Relaxed structures: Cmcm NaAlF4(010) on R-3m YOF(01-12)

4 cells of NaAlF4(010) on 3 of YOF(01-12), with [100] along [2-1-10]; the film is strained by +5.0% and −4.4% in the plane and −0.1% along its normal. The learned potential PET-MAD placed the film on the substrate, for up to three pairs of terminations. DFT then relaxed up to 6 Å on each side of the interface, with the rest of the substrate held and the rest of the film rigid, and the same atoms of each slab alone.

The interface (24 Al, 132 F, 24 Na, 36 O and 36 Y atoms), relaxed in r2SCAN+rVV10:
252
Lattice="3.786 0 0 0 19.9408 0 0 0 53.76" pbc="T T F"
F 1.893 1.251 7.157
F 1.893 7.898 7.157
F 1.893 14.545 7.157
O 0.002 4.604 7.298
O 0.002 11.251 7.298
O 0.002 17.898 7.298
Y 0.003 2.542 8.045
Y 0.003 9.189 8.045
Y 0.003 15.836 8.045
Y 1.894 5.513 8.061
Y 1.894 12.16 8.061
Y 1.894 18.807 8.061
F 0 0.275 8.775
F 0 6.922 8.775
F 0 13.569 8.775
O 1.895 3.366 8.885
O 1.895 10.013 8.885
O 1.895 16.66 8.885
O 1.894 5.735 10.314
O 1.894 12.382 10.314
O 1.894 19.029 10.314
F 0.003 2.275 10.398
F 0.003 8.922 10.398
F 0.003 15.569 10.398
Y 1.893 3.607 11.102
Y 1.893 10.254 11.102
Y 1.893 16.901 11.102
Y 0 6.622 11.176
Y 0 13.269 11.176
Y 0 19.916 11.176
F 1.894 1.315 11.872
O 0 4.492 11.948
F 1.894 7.962 11.872
O 0 11.139 11.948
F 1.894 14.609 11.872
O 0 17.786 11.948
O 0 0.181 13.445
O 0 6.828 13.445
O 0 13.475 13.445
F 1.893 3.334 13.505
F 1.893 9.981 13.505
F 1.893 16.628 13.505
Y 0 4.681 14.193
Y 0 11.328 14.193
Y 0 17.975 14.193
Y 1.893 1.065 14.295
Y 1.893 7.712 14.295
Y 1.893 14.359 14.295
F 0 2.412 14.983
O 1.893 5.565 15.042
F 0 9.059 14.983
O 1.893 12.212 15.042
F 0 15.706 14.983
O 1.893 18.859 15.042
O 1.893 1.259 16.542
O 1.893 7.906 16.542
O 1.893 14.553 16.542
F 0 4.412 16.601
F 0 11.059 16.601
F 0 17.706 16.601
Y 1.893 5.76 17.289
Y 1.893 12.406 17.289
Y 1.893 19.053 17.289
Y 0 2.143 17.391
Y 0 8.79 17.391
Y 0 15.437 17.391
F 1.893 3.49 18.079
O 0 6.644 18.139
F 1.893 10.137 18.079
O 0 13.291 18.139
F 1.893 16.784 18.079
O 0 19.938 18.139
O 3.762 2.33 19.636
O 3.784 8.973 19.644
O 0.025 15.631 19.63
F 1.881 5.512 19.706
F 1.907 12.149 19.712
F 1.905 18.78 19.709
Y 3.759 0.193 20.411
Y 3.778 6.846 20.419
Y 0.026 13.502 20.386
Y 1.866 3.214 20.461
Y 1.895 9.856 20.484
Y 1.925 16.524 20.476
O 1.855 1.073 21.248
F 3.763 4.592 21.168
F 0.017 11.202 21.174
O 1.924 14.402 21.244
F 0.051 17.821 21.186
O 1.882 7.732 21.297
O 1.859 3.454 22.647
O 1.925 10.1 22.703
F 0.029 13.208 22.738
O 1.967 16.77 22.735
F 3.657 19.768 22.791
F 3.739 6.584 22.881
Y 1.891 1.309 23.505
Y 3.735 4.257 23.492
Y 0.008 10.983 23.517
Y 2.002 14.568 23.482
Y 1.941 7.995 23.566
Y 0.087 17.544 23.564
O 0.003 2.199 24.181
O 0.078 8.945 24.332
F 1.875 12.305 24.253
O 0.13 15.438 24.273
F 1.72 5.469 24.428
F 1.615 19.013 24.485
F 2.614 1.106 26.614
F 2.669 11.063 26.589
Na 0.617 14.881 26.613
Na 0.783 19.776 26.648
F 2.767 6.1 26.728
Na 0.683 9.687 26.671
F 2.532 16.101 26.669
F 2.712 3.605 26.769
Na 0.884 4.891 26.815
F 2.565 8.557 26.844
F 2.582 13.573 26.756
F 2.714 18.554 26.848
Al 2.671 2.28 27.898
F 0.734 12.209 27.945
Al 2.62 12.247 27.884
F 0.769 2.265 27.966
Al 2.67 7.269 27.991
F 0.729 17.216 28.032
Al 2.618 17.24 27.972
F 0.773 7.246 28.062
F 2.66 0.965 29.174
F 2.643 5.953 29.231
F 2.635 10.924 29.159
F 2.642 15.914 29.206
F 2.649 3.459 29.283
F 2.676 8.438 29.339
F 2.641 13.414 29.281
F 2.618 18.403 29.337
F 0.754 4.754 30.505
F 0.756 9.773 30.506
Al 2.648 9.757 30.546
F 0.75 14.723 30.505
Al 2.643 14.718 30.541
F 0.751 19.742 30.507
Al 2.645 19.722 30.545
Al 2.648 4.748 30.551
F 2.648 1.007 31.797
F 2.646 3.54 31.803
F 2.648 5.992 31.797
F 2.646 8.526 31.803
F 2.648 10.977 31.797
F 2.646 13.511 31.803
F 2.648 15.963 31.797
F 2.646 18.496 31.803
Na 0.754 2.273 32.116
Na 0.754 7.258 32.116
Na 0.754 12.243 32.116
Na 0.754 17.229 32.116
Na 2.647 4.766 33.77
Na 2.647 9.751 33.77
Na 2.647 14.736 33.77
Na 2.647 19.722 33.77
F 0.755 1.048 34.085
F 0.754 3.499 34.089
F 0.755 6.033 34.085
F 0.754 8.485 34.089
F 0.755 11.018 34.085
F 0.754 13.47 34.089
F 0.755 16.003 34.085
F 0.754 18.455 34.089
Al 0.754 2.271 35.341
Al 0.754 7.256 35.341
Al 0.754 12.242 35.341
Al 0.754 17.227 35.341
F 2.647 2.271 35.384
F 2.647 7.256 35.384
F 2.647 12.241 35.384
F 2.647 17.227 35.384
F 0.754 1.022 36.627
F 0.755 3.512 36.636
F 0.754 6.007 36.627
F 0.755 8.498 36.636
F 0.754 10.992 36.627
F 0.755 13.483 36.636
F 0.754 15.977 36.627
F 0.755 18.468 36.636
Al 0.754 4.764 37.92
F 2.647 4.763 37.878
Al 0.754 9.749 37.92
F 2.647 9.748 37.878
Al 0.754 14.734 37.92
F 2.647 14.733 37.878
Al 0.754 19.719 37.92
F 2.647 19.719 37.878
F 0.755 1.007 39.172
F 0.753 3.54 39.178
F 0.755 5.992 39.172
F 0.753 8.526 39.178
F 0.755 10.977 39.172
F 0.753 13.511 39.178
F 0.755 15.963 39.172
F 0.753 18.496 39.178
Na 2.647 2.273 39.491
Na 2.647 7.258 39.491
Na 2.647 12.243 39.491
Na 2.647 17.229 39.491
Na 0.754 4.766 41.145
Na 0.754 9.751 41.145
Na 0.754 14.736 41.145
Na 0.754 19.722 41.145
F 2.648 1.048 41.46
F 2.647 3.499 41.465
F 2.648 6.033 41.46
F 2.647 8.485 41.465
F 2.648 11.018 41.46
F 2.647 13.47 41.465
F 2.648 16.003 41.46
F 2.647 18.455 41.465
Al 2.649 2.27 42.715
Al 2.649 7.255 42.715
Al 2.649 12.24 42.715
Al 2.649 17.226 42.715
F 0.755 2.272 42.758
F 0.755 7.257 42.758
F 0.755 12.242 42.758
F 0.755 17.227 42.758
F 2.646 1.001 43.991
F 2.647 3.499 44.03
F 2.646 5.986 43.991
F 2.647 8.484 44.03
F 2.646 10.971 43.991
F 2.647 13.469 44.03
F 2.646 15.957 43.991
F 2.647 18.454 44.03
F 0.754 4.758 45.267
Al 2.647 4.767 45.332
F 0.754 9.743 45.267
Al 2.647 9.752 45.332
F 0.754 14.728 45.267
Al 2.647 14.737 45.332
F 0.754 19.713 45.267
Al 2.647 19.723 45.332
F 2.646 1.052 46.514
Na 0.752 2.294 46.526
F 2.646 6.038 46.514
Na 0.752 7.279 46.526
F 2.646 11.023 46.514
Na 0.752 12.264 46.526
F 2.646 16.008 46.514
Na 0.752 17.249 46.526
F 2.646 3.541 46.561
F 2.646 8.526 46.561
F 2.646 13.512 46.561
F 2.646 18.497 46.561

The strained slab of Cmcm NaAlF4(010) alone (24 Al, 96 F and 24 Na atoms), relaxed in r2SCAN+rVV10:
144
Lattice="3.786 0 0 0 19.9408 0 0 0 33.6" pbc="T T F"
F 2.653 1.093 6.857
Na 0.759 4.825 6.913
F 2.652 6.078 6.858
Na 0.759 9.81 6.912
F 2.653 11.063 6.858
Na 0.759 14.795 6.913
F 2.653 16.048 6.858
Na 0.76 19.781 6.913
F 2.653 3.583 6.983
F 2.653 8.568 6.983
F 2.652 13.553 6.983
F 2.653 18.538 6.983
Al 2.653 2.278 8.124
Al 2.653 7.263 8.124
Al 2.652 12.248 8.124
Al 2.653 17.234 8.124
F 0.76 2.258 8.189
F 0.76 7.242 8.189
F 0.759 12.227 8.189
F 0.759 17.213 8.188
F 2.653 0.971 9.394
F 2.652 5.957 9.393
F 2.653 10.941 9.393
F 2.653 15.926 9.393
F 2.653 3.458 9.491
F 2.654 8.443 9.491
F 2.653 13.43 9.491
F 2.653 18.414 9.492
F 0.76 4.766 10.696
Al 2.653 4.757 10.736
Al 2.654 9.742 10.736
F 0.76 9.751 10.696
F 0.76 14.736 10.695
Al 2.653 14.728 10.736
F 0.76 19.721 10.696
Al 2.653 19.713 10.736
F 2.654 1.005 11.985
F 2.653 3.538 11.991
F 2.654 5.99 11.985
F 2.653 8.523 11.991
F 2.654 10.975 11.985
F 2.653 13.508 11.991
F 2.654 15.96 11.985
F 2.653 18.494 11.991
Na 0.76 2.271 12.304
Na 0.76 7.256 12.304
Na 0.76 12.241 12.304
Na 0.76 17.226 12.304
Na 2.653 4.764 13.958
Na 2.653 9.749 13.958
Na 2.653 14.734 13.958
Na 2.653 19.719 13.958
F 0.761 1.045 14.273
F 0.76 3.497 14.278
F 0.761 6.03 14.273
F 0.76 8.482 14.278
F 0.761 11.016 14.273
F 0.76 13.467 14.278
F 0.761 16.001 14.273
F 0.76 18.453 14.278
Al 0.76 2.269 15.53
Al 0.76 7.254 15.53
Al 0.76 12.239 15.53
Al 0.76 17.225 15.53
F 2.654 2.269 15.572
F 2.654 7.254 15.572
F 2.654 12.239 15.572
F 2.654 17.224 15.572
F 0.761 1.019 16.816
F 0.761 3.51 16.824
F 0.761 6.004 16.816
F 0.761 8.495 16.824
F 0.761 10.99 16.816
F 0.761 13.48 16.824
F 0.761 15.975 16.816
F 0.761 18.466 16.824
Al 0.76 4.761 18.108
F 2.654 4.761 18.066
Al 0.76 9.747 18.108
F 2.654 9.746 18.066
Al 0.76 14.732 18.108
F 2.654 14.731 18.066
Al 0.76 19.717 18.108
F 2.654 19.716 18.066
F 0.761 1.005 19.36
F 0.76 3.538 19.366
F 0.761 5.99 19.36
F 0.76 8.523 19.366
F 0.761 10.975 19.36
F 0.76 13.508 19.366
F 0.761 15.96 19.36
F 0.76 18.494 19.366
Na 2.653 2.271 19.679
Na 2.653 7.256 19.679
Na 2.653 12.241 19.679
Na 2.653 17.226 19.679
Na 0.76 4.764 21.333
Na 0.76 9.749 21.333
Na 0.76 14.734 21.333
Na 0.76 19.719 21.333
F 2.654 1.045 21.648
F 2.654 6.03 21.648
F 2.654 11.016 21.648
F 2.654 16.001 21.648
F 2.653 3.497 21.653
F 2.653 8.482 21.653
F 2.653 13.467 21.653
F 2.653 18.453 21.653
F 0.761 2.269 22.946
Al 2.655 2.268 22.904
F 0.761 7.255 22.946
Al 2.655 7.253 22.904
F 0.761 12.24 22.946
Al 2.655 12.238 22.904
F 0.761 17.225 22.946
Al 2.655 17.223 22.904
F 2.653 0.999 24.179
F 2.654 3.496 24.218
F 2.653 5.984 24.179
F 2.654 8.482 24.218
F 2.653 10.969 24.179
F 2.654 13.467 24.218
F 2.653 15.954 24.179
F 2.654 18.452 24.218
F 0.76 4.755 25.455
Al 2.654 4.765 25.52
F 0.76 9.74 25.455
Al 2.654 9.75 25.52
F 0.76 14.726 25.455
Al 2.654 14.735 25.52
F 0.76 19.711 25.455
Al 2.654 19.72 25.52
F 2.653 1.05 26.702
Na 0.758 2.291 26.714
F 2.652 3.539 26.749
F 2.653 6.035 26.702
Na 0.758 7.277 26.714
F 2.652 8.524 26.749
F 2.653 11.021 26.702
Na 0.758 12.262 26.714
F 2.652 13.509 26.749
F 2.653 16.006 26.702
Na 0.758 17.247 26.714
F 2.652 18.494 26.749
